Relaxed point defects in MgZn2Te3 (Imm2)

Each is one defect in a periodic cell, named by the atoms that it adds and removes. Nearby atoms may have rearranged, and its site needn't be the most stable one. Unless it was free, the lattice is the bulk crystal's, which may come from another functional.

One Te vacancy (Mg8Te23Zn16, charge +2), relaxed in r2SCAN:
47
Lattice="8.7866 0 -6.2478 -8.7866 0 -6.2478 0 13.2298 0" pbc="T T T"
Zn -0.001 8.865 -12.481
Te -0.003 6.634 -11.033
Te -0.001 10.931 -10.818
Mg -2.23 6.645 -9.389
Mg 2.224 6.645 -9.389
Zn -2.25 10.95 -9.397
Zn 2.249 10.95 -9.398
Zn -2.769 2.213 -8.983
Zn 2.759 2.212 -8.983
Te -2.188 13.181 -7.941
Te 2.185 13.179 -7.939
Te -6.542 4.33 -7.767
Te 6.536 4.331 -7.769
Te -2.189 8.892 -7.753
Te 2.185 8.892 -7.754
Te -2.199 4.383 -7.738
Te 2.191 4.383 -7.74
Te -6.609 8.892 -7.749
Te 6.606 8.894 -7.748
Zn 4.394 8.849 -6.298
Zn -4.398 8.85 -6.298
Zn -0.004 4.387 -6.212
Zn -4.38 4.465 -6.183
Zn 4.373 4.466 -6.188
Zn -0.002 8.85 -6.239
Mg -4.375 13.162 -6.212
Mg -0.001 13.228 -6.227
Mg 4.374 13.161 -6.212
Te -0.003 6.614 -4.818
Te -4.394 6.666 -4.814
Te 4.389 6.665 -4.814
Te -4.344 2.276 -4.676
Te 4.337 2.277 -4.679
Te -0.002 2.279 -4.648
Te -4.377 10.908 -4.635
Te 4.376 10.908 -4.636
Te 0 10.954 -4.625
Zn -2.15 2.235 -3.155
Zn 2.146 2.236 -3.155
Mg -2.202 6.643 -3.147
Mg 2.196 6.641 -3.147
Zn -2.198 10.972 -3.132
Zn 2.199 10.972 -3.132
Te -2.268 0.017 -1.719
Te 2.267 0.017 -1.721
Zn -0.003 4.887 -0.405
Mg 0 12.661 -0.395

One Te vacancy (Mg8Te23Zn16, charge -2), relaxed in r2SCAN:
47
Lattice="8.7866 0 -6.2478 -8.7866 0 -6.2478 0 13.2298 0" pbc="T T T"
Zn -0.04 4.739 -11.666
Zn 0.034 8.49 -11.662
Te -0.007 2.133 -10.855
Te 0.004 11.095 -10.857
Mg -1.588 6.59 -10.061
Mg 1.582 6.636 -10.063
Zn 2.177 2.257 -9.352
Zn -2.179 10.969 -9.354
Zn 2.186 10.977 -9.35
Zn -2.19 2.245 -9.35
Te 2.241 0.002 -7.898
Te -2.154 4.483 -7.915
Te 2.137 4.5 -7.926
Te -2.139 8.728 -7.924
Te 2.15 8.741 -7.915
Te -2.243 13.222 -7.897
Te -6.703 4.39 -7.619
Te 6.68 4.382 -7.629
Te -6.683 8.847 -7.631
Te 6.7 8.839 -7.619
Zn -4.363 4.459 -6.369
Zn 4.344 4.459 -6.372
Zn -4.347 8.768 -6.373
Zn 4.359 8.769 -6.37
Zn -0.003 4.429 -6.332
Zn 0.001 8.798 -6.332
Mg 4.419 0.002 -6.179
Mg -4.422 13.225 -6.178
Mg -0.001 13.228 -6.241
Te -4.501 6.615 -4.808
Te -0.003 6.614 -4.784
Te 4.496 6.613 -4.807
Te -0.004 2.323 -4.656
Te 0.001 10.904 -4.656
Te -4.372 2.342 -4.648
Te 4.359 2.345 -4.644
Te -4.362 10.881 -4.644
Te 4.369 10.886 -4.648
Zn -2.192 2.33 -3.074
Zn 2.18 2.339 -3.067
Mg -2.26 6.615 -3.069
Mg 2.256 6.614 -3.069
Zn -2.181 10.89 -3.067
Zn 2.189 10.897 -3.074
Te 2.223 0.001 -1.73
Te -2.224 13.227 -1.73
Mg -0.001 0.001 -0.084

One Te vacancy (Mg8Te23Zn16, charge +1, atomic moments summing to 0.3 μB), relaxed in r2SCAN:
47
Lattice="8.7866 0 -6.2478 -8.7866 0 -6.2478 0 13.2298 0" pbc="T T T"
Te -0.002 6.641 -11.052
Te -0.003 10.918 -10.812
Mg -2.211 6.652 -9.402
Mg 2.207 6.652 -9.402
Zn -2.247 10.951 -9.372
Zn 2.241 10.951 -9.371
Zn -3.022 2.219 -8.803
Zn 3.016 2.217 -8.804
Te -2.158 13.177 -7.945
Te 2.153 13.177 -7.943
Te -6.508 4.292 -7.766
Te 6.505 4.292 -7.767
Te -2.162 4.411 -7.758
Te 2.156 4.41 -7.758
Te -6.587 8.886 -7.747
Te -2.203 8.884 -7.746
Te 2.2 8.884 -7.746
Te 6.585 8.887 -7.746
Zn -4.396 8.844 -6.258
Zn -0.001 8.834 -6.252
Zn 4.393 8.844 -6.257
Mg -4.359 13.177 -6.255
Mg 4.355 13.177 -6.255
Mg -0.003 0.005 -6.212
Zn -0.003 4.408 -6.227
Zn -4.334 4.458 -6.22
Zn 4.331 4.457 -6.222
Te -4.387 6.65 -4.8
Te -0.003 6.616 -4.799
Te 4.383 6.648 -4.801
Te -4.339 2.272 -4.707
Te -0.002 2.295 -4.653
Te 4.334 2.273 -4.708
Te -4.392 10.93 -4.633
Te 0 10.942 -4.632
Te 4.386 10.931 -4.635
Zn -2.17 2.228 -3.176
Zn 2.166 2.229 -3.176
Mg -2.196 6.606 -3.113
Mg 2.191 6.605 -3.114
Zn -2.203 10.962 -3.137
Zn 2.201 10.963 -3.135
Te -2.259 0.003 -1.733
Te 2.255 0.004 -1.732
Zn -0.001 5.078 -0.601
Mg -0.002 12.624 -0.409
Zn 0 8.858 -0.001

One Te vacancy (Mg8Te23Zn16, charge -3, atomic moments summing to 0.3 μB), relaxed in r2SCAN:
47
Lattice="8.7866 0 -6.2478 -8.7866 0 -6.2478 0 13.2298 0" pbc="T T T"
Zn -0.01 4.897 -11.459
Zn 0 8.332 -11.458
Te -0.001 2.173 -10.885
Te -0.002 11.054 -10.885
Mg -1.723 6.619 -10.076
Mg 1.718 6.609 -10.078
Zn -2.164 2.248 -9.366
Zn 2.161 2.247 -9.365
Zn -2.165 10.978 -9.367
Zn 2.161 10.976 -9.365
Te -2.157 4.472 -7.917
Te 2.156 4.472 -7.916
Te -2.158 8.755 -7.915
Te 2.157 8.754 -7.915
Te -2.237 13.228 -7.901
Te 2.234 13.227 -7.901
Te -6.684 4.378 -7.641
Te 6.68 4.379 -7.641
Te -6.684 8.849 -7.642
Te 6.681 8.849 -7.642
Zn -4.354 4.452 -6.381
Zn 4.352 4.454 -6.378
Zn -4.355 8.771 -6.378
Zn 4.353 8.775 -6.378
Zn -0.001 4.422 -6.339
Zn 0 8.806 -6.339
Mg -0.001 -0.001 -6.235
Mg 4.429 0 -6.203
Mg -4.431 13.228 -6.202
Te -4.375 6.611 -4.825
Te -0.003 6.613 -4.8
Te 4.371 6.615 -4.825
Te -4.386 2.329 -4.661
Te -0.002 2.32 -4.654
Te 4.383 2.329 -4.661
Te -4.387 10.897 -4.661
Te 0 10.909 -4.654
Te 4.382 10.899 -4.66
Zn -2.215 2.349 -3.078
Zn 2.211 2.35 -3.078
Mg -2.222 6.614 -3.063
Mg 2.217 6.613 -3.064
Zn -2.215 10.879 -3.079
Zn 2.211 10.88 -3.076
Te -2.214 -0.001 -1.742
Te 2.211 0 -1.742
Mg -0.001 13.228 -0.062

One Mg vacancy (Mg7Te24Zn16, charge -2), relaxed in r2SCAN:
47
Lattice="8.7866 0 -6.2478 -8.7866 0 -6.2478 0 13.2298 0" pbc="T T T"
Zn 0 4.274 -12.411
Zn 0 8.958 -12.412
Te 0.002 6.616 -11.081
Te 0 2.097 -10.983
Te 0.003 11.133 -10.98
Zn -2.095 2.205 -9.435
Zn 2.095 2.207 -9.436
Mg -2.183 6.614 -9.37
Mg 2.186 6.614 -9.37
Zn -2.093 11.023 -9.434
Zn 2.098 11.023 -9.433
Te -2.215 -0.001 -7.919
Te 2.215 0.001 -7.92
Te -6.592 4.312 -7.757
Te -2.194 4.318 -7.769
Te 2.194 4.317 -7.769
Te 6.593 4.311 -7.756
Te -6.594 8.913 -7.757
Te -2.193 8.911 -7.768
Te 2.195 8.91 -7.767
Te 6.594 8.911 -7.757
Mg -4.497 -0.001 -6.332
Mg 0.001 -0.001 -6.253
Mg 4.498 0 -6.334
Zn -4.398 4.338 -6.24
Zn 0 4.344 -6.242
Zn 4.398 4.338 -6.241
Zn -4.399 8.892 -6.241
Zn 0.001 8.882 -6.241
Zn 4.401 8.89 -6.239
Te -4.387 6.614 -4.819
Te 0.001 6.612 -4.813
Te 4.39 6.613 -4.818
Te -4.408 2.241 -4.628
Te 4.408 2.242 -4.627
Te 0 2.263 -4.618
Te -4.407 10.986 -4.626
Te 0.002 10.964 -4.618
Te 4.412 10.987 -4.628
Zn -2.228 2.108 -3.08
Zn 2.227 2.108 -3.078
Mg -2.198 6.611 -3.095
Mg 2.2 6.612 -3.095
Zn -2.226 11.113 -3.078
Zn 2.234 11.114 -3.083
Te -2.019 13.227 -1.594
Te 2.023 13.226 -1.594

One Mg vacancy (Mg7Te24Zn16, charge -1, atomic moments summing to 0.6 μB), relaxed in r2SCAN:
47
Lattice="8.7866 0 -6.2478 -8.7866 0 -6.2478 0 13.2298 0" pbc="T T T"
Zn 0 4.28 -12.366
Zn 0.003 8.948 -12.367
Te 0.001 6.614 -11.068
Te -0.001 2.078 -10.971
Te 0.002 11.15 -10.971
Zn -2.096 2.215 -9.408
Zn 2.096 2.215 -9.409
Mg -2.195 6.614 -9.385
Mg 2.197 6.614 -9.385
Zn -2.094 11.014 -9.408
Zn 2.098 11.015 -9.409
Te -2.275 -0.001 -7.914
Te 2.276 0 -7.915
Te -2.192 4.331 -7.768
Te 2.193 4.331 -7.769
Te -2.19 8.897 -7.768
Te 2.193 8.897 -7.77
Te -6.607 4.321 -7.733
Te 6.608 4.321 -7.733
Te -6.606 8.906 -7.735
Te 6.609 8.905 -7.734
Mg 4.549 -0.001 -6.266
Zn -4.389 4.346 -6.251
Zn 4.389 4.346 -6.25
Zn 0 4.399 -6.253
Zn 0.002 8.826 -6.251
Zn -4.388 8.88 -6.251
Zn 4.39 8.88 -6.252
Mg -4.547 13.228 -6.266
Mg 0.001 13.228 -6.291
Te -4.376 6.613 -4.827
Te 0.001 6.611 -4.783
Te 4.377 6.613 -4.826
Te 0 2.285 -4.668
Te 0.002 10.941 -4.667
Te -4.405 2.254 -4.607
Te 4.405 2.254 -4.607
Te -4.402 10.973 -4.608
Te 4.408 10.973 -4.609
Zn -2.176 2.202 -3.117
Zn 2.176 2.202 -3.117
Mg -2.203 6.613 -3.09
Mg 2.205 6.613 -3.09
Zn -2.174 11.024 -3.117
Zn 2.18 11.024 -3.119
Te -1.951 -0.001 -1.684
Te 1.953 13.228 -1.685

One Zn vacancy (Mg8Te24Zn15, charge -2), relaxed in r2SCAN:
47
Lattice="8.7866 0 -6.2478 -8.7866 0 -6.2478 0 13.2298 0" pbc="T T T"
Mg 0 0.124 -12.436
Zn 0 8.775 -12.363
Te 0 6.508 -11.136
Te 0.001 2.415 -10.942
Te 0 10.999 -10.891
Zn -2.097 2.228 -9.428
Zn 2.097 2.227 -9.424
Mg -2.111 6.611 -9.435
Mg 2.111 6.609 -9.437
Zn -2.177 11.013 -9.356
Zn 2.177 11.014 -9.356
Te -2.205 0.01 -7.919
Te 2.205 0.01 -7.917
Te -2.188 4.342 -7.769
Te 2.188 4.342 -7.767
Te -2.197 8.883 -7.761
Te 2.198 8.882 -7.762
Te -6.674 4.334 -7.705
Te 6.674 4.334 -7.706
Te -6.606 8.868 -7.743
Te 6.607 8.869 -7.743
Zn -4.452 4.385 -6.359
Zn 4.452 4.387 -6.358
Zn 0 4.383 -6.254
Mg -4.42 0.017 -6.247
Mg -0.001 0.021 -6.234
Mg 4.422 0.017 -6.246
Zn -4.405 8.823 -6.239
Zn 0.001 8.827 -6.242
Zn 4.405 8.823 -6.239
Te -4.4 6.596 -4.816
Te 0 6.614 -4.788
Te 4.401 6.598 -4.815
Te -4.423 2.291 -4.653
Te 4.422 2.291 -4.653
Te 0.001 2.286 -4.617
Te -4.393 10.954 -4.623
Te 0 10.95 -4.625
Te 4.394 10.953 -4.623
Zn -2.255 2.342 -3.104
Zn 2.256 2.34 -3.101
Mg -2.228 6.525 -3.089
Mg 2.228 6.524 -3.089
Zn -2.197 10.997 -3.072
Zn 2.197 10.996 -3.074
Te -2.18 0.028 -1.697
Te 2.181 0.027 -1.697

One Zn vacancy (Mg8Te24Zn15, charge -1, atomic moments summing to 0.6 μB), relaxed in r2SCAN:
47
Lattice="8.7866 0 -6.2478 -8.7866 0 -6.2478 0 13.2298 0" pbc="T T T"
Mg 0.001 0.038 -12.472
Zn 0 8.814 -12.413
Te 0 6.519 -11.21
Te 0.001 2.353 -10.987
Te 0 10.976 -10.877
Mg -2.121 6.614 -9.474
Mg 2.12 6.613 -9.474
Zn -2.134 2.27 -9.442
Zn 2.136 2.269 -9.442
Zn -2.192 11.015 -9.363
Zn 2.193 11.015 -9.363
Te -2.189 0.039 -7.952
Te 2.19 0.039 -7.952
Te -2.167 4.361 -7.784
Te 2.167 4.361 -7.784
Te -2.19 8.873 -7.78
Te 2.19 8.874 -7.781
Te -6.611 4.312 -7.654
Te 6.611 4.313 -7.654
Te -6.595 8.889 -7.743
Te 6.595 8.889 -7.743
Zn -4.382 4.399 -6.305
Zn 4.382 4.399 -6.305
Mg -4.385 0.024 -6.242
Mg 0 0.027 -6.237
Mg 4.386 0.024 -6.242
Zn 0 4.398 -6.241
Zn -4.388 8.823 -6.247
Zn 0 8.823 -6.246
Zn 4.388 8.824 -6.247
Te -4.363 6.605 -4.795
Te 0 6.612 -4.772
Te 4.362 6.605 -4.795
Te -4.376 2.306 -4.624
Te 0 2.299 -4.597
Te 4.378 2.306 -4.624
Te 0 10.949 -4.636
Te -4.389 10.953 -4.638
Te 4.39 10.953 -4.638
Zn -2.206 2.276 -3.054
Zn 2.207 2.276 -3.055
Zn -2.201 10.989 -3.109
Zn 2.202 10.988 -3.109
Mg -2.195 6.553 -3.048
Mg 2.194 6.552 -3.048
Te -2.198 13.22 -1.677
Te 2.199 13.22 -1.677

One interstitial Te atom (Mg8Te25Zn16, charge -2), loosely relaxed in r2SCAN:
49
Lattice="8.7866 0 -6.2478 -8.7866 0 -6.2478 0 13.2298 0" pbc="T T T"
Mg 0.118 13.22 -12.376
Te -0.642 2.457 -11.258
Te -0.599 10.749 -11.243
Te -0.092 6.61 -11.091
Te 1.075 0.001 -9.719
Mg -2.266 6.616 -9.391
Mg 2.107 6.62 -9.39
Zn -2.275 2.335 -9.231
Zn -2.263 10.894 -9.242
Zn 2.655 1.837 -8.88
Zn 2.666 11.403 -8.876
Te -2.243 13.228 -7.899
Te 2.154 4.28 -7.829
Te 2.157 8.959 -7.827
Te -2.243 4.424 -7.657
Te -2.244 8.81 -7.66
Te 3.148 0.01 -7.025
Mg 0.364 0.002 -6.772
Zn -4.544 4.345 -6.282
Zn 4.34 4.347 -6.292
Zn -4.544 8.885 -6.284
Zn 4.343 8.89 -6.287
Mg -4.447 0.001 -6.23
Zn 0.027 4.356 -6.237
Zn 0.026 8.88 -6.239
Mg 5.489 0.026 -5.591
Te -4.587 6.616 -4.931
Te 4.365 6.618 -4.875
Te 0.002 2.161 -4.811
Te 0.034 6.618 -4.847
Te 0.005 11.072 -4.809
Te -4.391 2.277 -4.642
Te -4.391 10.953 -4.642
Te 4.351 2.432 -4.456
Te 4.362 10.821 -4.466
Mg -2.323 6.616 -3.401
Zn -2.143 2.193 -3.251
Zn -2.144 11.037 -3.253
Zn 2.078 2.21 -3.192
Zn 2.086 11.022 -3.194
Mg 2.204 6.615 -3.126
Te -1.929 -0.001 -1.837
Te -2.379 4.415 -1.763
Te -2.378 8.817 -1.763
Te 2.201 0.001 -1.725
Te 2.041 8.907 -1.552
Te 2.039 4.324 -1.548
Zn -0.276 4.532 -0.196
Zn -0.275 8.685 -0.199

One interstitial Te atom (Mg8Te25Zn16, charge -1, atomic moments summing to 0.6 μB), loosely relaxed in r2SCAN:
49
Lattice="8.7866 0 -6.2478 -8.7866 0 -6.2478 0 13.2298 0" pbc="T T T"
Te -0.586 2.347 -11.218
Te -0.524 10.843 -11.186
Te -0.107 6.608 -11.11
Te 1.152 0.032 -9.625
Mg -2.275 6.617 -9.396
Mg 2.101 6.62 -9.431
Zn -2.296 10.94 -9.261
Zn -2.314 2.286 -9.244
Zn 2.706 1.959 -8.872
Zn 2.681 11.287 -8.89
Te -2.266 13.225 -7.879
Te 2.15 4.319 -7.816
Te 2.146 8.924 -7.817
Te -2.257 4.397 -7.699
Te -2.26 8.837 -7.699
Te 3.048 0 -7.064
Mg 0.266 0.005 -6.655
Zn -4.526 4.354 -6.282
Zn -0.007 4.368 -6.258
Zn 4.346 4.379 -6.293
Zn -4.532 8.877 -6.286
Zn -0.009 8.873 -6.259
Zn 4.346 8.875 -6.294
Mg -8.671 13.207 -6.259
Mg -4.458 0.002 -6.205
Mg 5.52 0.023 -5.63
Te -4.559 6.617 -4.925
Te 0.003 6.619 -4.861
Te 4.345 6.625 -4.862
Te -0.01 2.194 -4.795
Te -0.006 11.043 -4.793
Te -4.387 2.288 -4.641
Te -4.397 10.943 -4.645
Te 4.341 2.397 -4.522
Te 4.356 10.857 -4.527
Mg -2.316 6.614 -3.353
Zn -2.154 11.008 -3.251
Zn -2.149 2.216 -3.243
Zn 2.084 2.211 -3.197
Zn 2.092 11.016 -3.197
Mg 2.17 6.613 -3.131
Te -1.982 13.221 -1.869
Te 2.234 0 -1.75
Te -2.344 4.396 -1.713
Te -2.347 8.832 -1.717
Te 2.063 8.914 -1.553
Te 2.066 4.31 -1.549
Zn -0.218 4.472 -0.159
Zn -0.224 8.747 -0.162

One interstitial Mg atom (Mg9Te24Zn16, charge +2), loosely relaxed in r2SCAN:
49
Lattice="8.7866 0 -6.2478 -8.7866 0 -6.2478 0 13.2298 0" pbc="T T T"
Te 0.019 6.615 -11.049
Te 0.019 2.29 -10.933
Te 0.019 10.94 -10.932
Mg 0.022 0.001 -9.442
Zn -2.258 2.333 -9.375
Zn 2.299 2.335 -9.379
Mg -2.206 6.616 -9.399
Mg 2.244 6.617 -9.397
Zn -2.257 10.9 -9.373
Zn 2.301 10.904 -9.379
Te -2.209 0.002 -7.91
Te 2.25 0.004 -7.912
Te -6.558 4.355 -7.769
Te 6.584 4.353 -7.773
Te -6.557 8.881 -7.768
Te -2.177 8.865 -7.751
Te 6.584 8.88 -7.773
Te -2.177 4.366 -7.75
Te 2.208 4.366 -7.748
Te 2.209 8.87 -7.749
Zn -4.379 4.411 -6.26
Zn 4.409 4.407 -6.255
Zn -4.378 8.821 -6.259
Zn 0.014 8.825 -6.251
Zn 4.41 8.824 -6.255
Mg -4.478 0.002 -6.172
Mg 4.516 0.001 -6.17
Zn 0.013 4.405 -6.25
Mg 0.018 0.001 -6.096
Te -4.368 6.616 -4.834
Te 0.022 6.615 -4.828
Te 4.407 6.615 -4.834
Te -4.354 2.303 -4.658
Te 4.387 2.299 -4.651
Te -4.353 10.931 -4.66
Te 4.389 10.933 -4.65
Te 0.015 2.319 -4.622
Te 0.014 10.913 -4.624
Mg -2.178 6.616 -3.165
Mg 2.216 6.618 -3.162
Zn -2.176 2.272 -3.134
Zn 2.202 2.269 -3.128
Zn -2.175 10.961 -3.135
Zn 2.201 10.965 -3.13
Te -2.232 0.001 -1.765
Te 2.265 0.002 -1.76
Mg 0.015 0 -0.219
Zn 0.01 4.536 -0.147
Zn 0.01 8.693 -0.147

One interstitial Mg atom (Mg9Te24Zn16, charge +1, atomic moments summing to 0.4 μB), relaxed in r2SCAN:
49
Lattice="8.7866 0 -6.2478 -8.7866 0 -6.2478 0 13.2298 0" pbc="T T T"
Te 0.016 2.332 -10.991
Te 0.016 6.615 -10.985
Te 0.017 10.901 -10.991
Mg 0.017 0.002 -9.441
Zn -2.212 2.306 -9.382
Zn 2.247 2.304 -9.387
Mg -2.201 6.616 -9.373
Mg 2.235 6.617 -9.373
Zn -2.213 10.927 -9.382
Zn 2.248 10.931 -9.387
Te -2.244 0.002 -7.867
Te 2.278 0.003 -7.865
Te -6.539 4.37 -7.801
Te 6.58 4.371 -7.801
Te -6.538 8.864 -7.8
Te 6.581 8.861 -7.8
Te 2.205 4.348 -7.746
Te -2.179 4.35 -7.745
Te -2.179 8.882 -7.745
Te 2.206 8.886 -7.746
Zn -4.385 4.402 -6.258
Zn 0.011 4.403 -6.251
Zn 4.419 4.4 -6.267
Zn -4.385 8.831 -6.258
Zn 0.012 8.828 -6.252
Zn 4.42 8.83 -6.267
Mg -4.505 0.001 -6.163
Mg 4.541 0.001 -6.161
Mg 0.015 0.002 -6.119
Te -4.393 6.617 -4.837
Te 0.02 6.616 -4.827
Te 4.431 6.615 -4.843
Te -4.377 2.299 -4.641
Te 0.013 2.315 -4.625
Te 4.41 2.303 -4.639
Te -4.377 10.933 -4.641
Te 0.011 10.919 -4.628
Te 4.409 10.929 -4.639
Mg -2.2 6.616 -3.186
Mg 2.239 6.617 -3.185
Zn -2.185 2.27 -3.132
Zn 2.212 2.27 -3.134
Zn -2.186 10.962 -3.133
Zn 2.209 10.962 -3.136
Te -2.206 0.001 -1.764
Te 2.243 0.001 -1.765
Mg 0.018 0.001 -0.175
Zn 0.022 4.535 -0.125
Zn 0.023 8.697 -0.124

One interstitial Zn atom (Mg8Te24Zn17, charge +2), relaxed in r2SCAN:
49
Lattice="8.7866 0 -6.2478 -8.7866 0 -6.2478 0 13.2298 0" pbc="T T T"
Te 0.019 6.616 -11.038
Te 0.022 2.275 -10.89
Te 0.023 10.957 -10.89
Zn 0.026 0.001 -9.47
Zn -2.271 2.348 -9.387
Zn 2.308 2.345 -9.38
Mg -2.212 6.617 -9.392
Mg 2.252 6.617 -9.391
Zn -2.27 10.887 -9.387
Zn 2.31 10.889 -9.38
Te -2.185 0.002 -7.975
Te 2.224 0.002 -7.965
Te -6.557 4.344 -7.767
Te 6.583 4.346 -7.766
Te -6.558 8.887 -7.768
Te 6.583 8.889 -7.769
Te -2.179 4.368 -7.749
Te 2.208 4.368 -7.745
Te -2.179 8.866 -7.749
Te 2.209 8.866 -7.745
Zn -4.378 4.408 -6.256
Zn 4.404 4.409 -6.251
Zn -4.378 8.823 -6.256
Mg -4.451 0.001 -6.186
Mg 0.015 0.002 -6.152
Mg 4.486 0.001 -6.181
Zn 0.012 4.402 -6.247
Zn 0.012 8.828 -6.247
Zn 4.406 8.823 -6.25
Te -4.363 6.615 -4.83
Te 0.023 6.615 -4.827
Te 4.404 6.615 -4.827
Te -4.342 2.297 -4.658
Te 4.377 2.297 -4.656
Te -4.34 10.934 -4.658
Te 4.377 10.936 -4.655
Te 0.016 2.303 -4.633
Te 0.016 10.93 -4.635
Mg -2.173 6.616 -3.156
Mg 2.213 6.615 -3.153
Zn -2.164 2.259 -3.129
Zn 2.197 2.254 -3.131
Zn -2.162 10.98 -3.129
Zn 2.196 10.978 -3.131
Te -2.227 0.004 -1.738
Te 2.256 0.001 -1.739
Mg 0.015 0.002 -0.161
Zn 0.012 4.547 -0.154
Zn 0.01 8.683 -0.156

One interstitial Zn atom (Mg8Te24Zn17, charge +1, atomic moments summing to 0.6 μB), relaxed in r2SCAN:
49
Lattice="8.7866 0 -6.2478 -8.7866 0 -6.2478 0 13.2298 0" pbc="T T T"
Te 0.016 2.331 -10.953
Te 0.019 6.617 -11.039
Te 0.016 10.9 -10.953
Zn 0.017 0 -9.453
Zn -2.22 2.294 -9.381
Zn 2.258 2.293 -9.392
Mg -2.194 6.616 -9.385
Mg 2.232 6.616 -9.385
Zn -2.222 10.938 -9.381
Zn 2.259 10.94 -9.393
Te -2.25 0.001 -7.908
Te 2.284 0.001 -7.911
Te 2.208 4.348 -7.754
Te -6.556 4.354 -7.781
Te -2.18 4.352 -7.754
Te 6.59 4.354 -7.779
Te -6.554 8.879 -7.782
Te -2.179 8.88 -7.755
Te 2.209 8.884 -7.755
Te 6.592 8.881 -7.78
Zn -4.38 4.4 -6.258
Zn 0.011 4.399 -6.251
Zn 4.41 4.398 -6.259
Zn -4.378 8.832 -6.259
Zn 0.012 8.831 -6.253
Zn 4.411 8.833 -6.26
Mg -4.483 0.002 -6.186
Mg 0.016 0.001 -6.202
Mg 4.516 0.001 -6.183
Te -4.378 6.617 -4.833
Te 0.021 6.615 -4.825
Te 4.422 6.616 -4.834
Te -4.364 2.298 -4.648
Te 0.014 2.293 -4.642
Te 4.399 2.298 -4.64
Te -4.363 10.936 -4.649
Te 0.014 10.937 -4.643
Te 4.398 10.934 -4.641
Mg -2.186 6.617 -3.163
Mg 2.226 6.616 -3.164
Zn -2.175 2.256 -3.135
Zn 2.2 2.254 -3.134
Zn -2.174 10.98 -3.135
Zn 2.2 10.981 -3.133
Te -2.188 0.003 -1.741
Te 2.223 0.003 -1.74
Mg 0.016 0.001 -0.097
Zn 0.018 4.488 -0.101
Zn 0.02 8.745 -0.102

Te in place of one Mg atom (Mg7Te25Zn16, charge +2), loosely relaxed in r2SCAN:
48
Lattice="8.7866 0 -6.2478 -8.7866 0 -6.2478 0 13.2298 0" pbc="T T T"
Te 0.001 6.611 -11.066
Te -0.005 2.425 -10.733
Te 0.004 10.8 -10.732
Mg -2.209 6.614 -9.392
Mg 2.208 6.612 -9.392
Zn -2.306 2.241 -9.298
Zn 2.298 2.236 -9.305
Zn -2.301 10.989 -9.302
Zn 2.306 10.987 -9.298
Te -2.205 -0.001 -7.939
Te 2.207 13.228 -7.938
Te 2.188 4.346 -7.755
Te -2.192 4.352 -7.75
Te -2.189 8.878 -7.754
Te 2.192 8.875 -7.751
Te -6.584 4.346 -7.744
Te 6.578 4.347 -7.745
Te -6.58 8.878 -7.746
Te 6.584 8.88 -7.747
Zn -0.001 4.401 -6.25
Zn 4.38 4.405 -6.252
Zn -4.382 8.82 -6.252
Zn 0.001 8.826 -6.25
Zn 4.386 8.82 -6.251
Mg 0.001 13.227 -6.261
Mg 4.335 -0.001 -6.185
Zn -4.386 4.406 -6.25
Mg -4.332 13.227 -6.185
Te -4.381 6.613 -4.819
Te 0.001 6.613 -4.824
Te 4.38 6.612 -4.82
Te -0.002 2.278 -4.661
Te 0.002 10.948 -4.66
Te -4.379 2.289 -4.636
Te 4.376 2.29 -4.635
Te -4.375 10.935 -4.634
Te 4.378 10.936 -4.636
Zn -2.166 2.353 -3.18
Zn 2.163 2.352 -3.18
Zn -2.162 10.879 -3.178
Zn 2.166 10.877 -3.178
Mg -2.187 6.612 -3.143
Mg 2.188 6.61 -3.142
Te -2.347 0.002 -1.836
Te 2.35 0 -1.838
Zn -0.004 4.434 -0.065
Zn 0.003 8.79 -0.063
Te 0.001 13.227 -0.025

Te in place of one Mg atom (Mg7Te25Zn16, charge +3, atomic moments summing to 0.6 μB), relaxed in r2SCAN:
48
Lattice="8.7866 0 -6.2478 -8.7866 0 -6.2478 0 13.2298 0" pbc="T T T"
Te 0 6.61 -11.03
Te -0.002 2.424 -10.769
Te 0.002 10.803 -10.768
Mg -2.238 6.613 -9.401
Mg 2.238 6.613 -9.401
Zn -2.321 2.233 -9.304
Zn 2.316 2.233 -9.304
Zn -2.316 10.993 -9.303
Zn 2.32 10.993 -9.303
Te -2.213 13.228 -7.948
Te 2.213 13.228 -7.948
Te -2.172 4.348 -7.769
Te 2.169 4.348 -7.771
Te -2.17 8.878 -7.771
Te 2.173 8.878 -7.769
Te -6.569 4.345 -7.735
Te 6.569 4.344 -7.733
Te -6.57 8.881 -7.733
Te 6.571 8.88 -7.734
Zn -4.359 4.408 -6.26
Zn 4.355 4.408 -6.263
Zn -4.356 8.821 -6.262
Zn 4.359 8.821 -6.26
Mg 0 13.228 -6.259
Zn -0.001 4.407 -6.245
Zn 0.001 8.823 -6.247
Mg -4.313 13.228 -6.154
Mg 4.314 13.228 -6.154
Te -4.359 6.615 -4.834
Te 0 6.616 -4.822
Te 4.359 6.614 -4.835
Te -0.001 2.276 -4.663
Te 0.001 10.951 -4.663
Te -4.363 2.295 -4.625
Te 4.359 2.295 -4.626
Te -4.359 10.932 -4.625
Te 4.363 10.933 -4.624
Zn -2.148 2.365 -3.176
Zn 2.146 2.366 -3.176
Zn -2.146 10.855 -3.178
Zn 2.148 10.858 -3.176
Mg -2.183 6.612 -3.139
Mg 2.183 6.613 -3.139
Te -2.301 13.225 -1.789
Te 2.302 13.227 -1.788
Zn 0.001 4.48 -0.092
Zn 0 8.744 -0.089
Te 0 13.228 -0.016
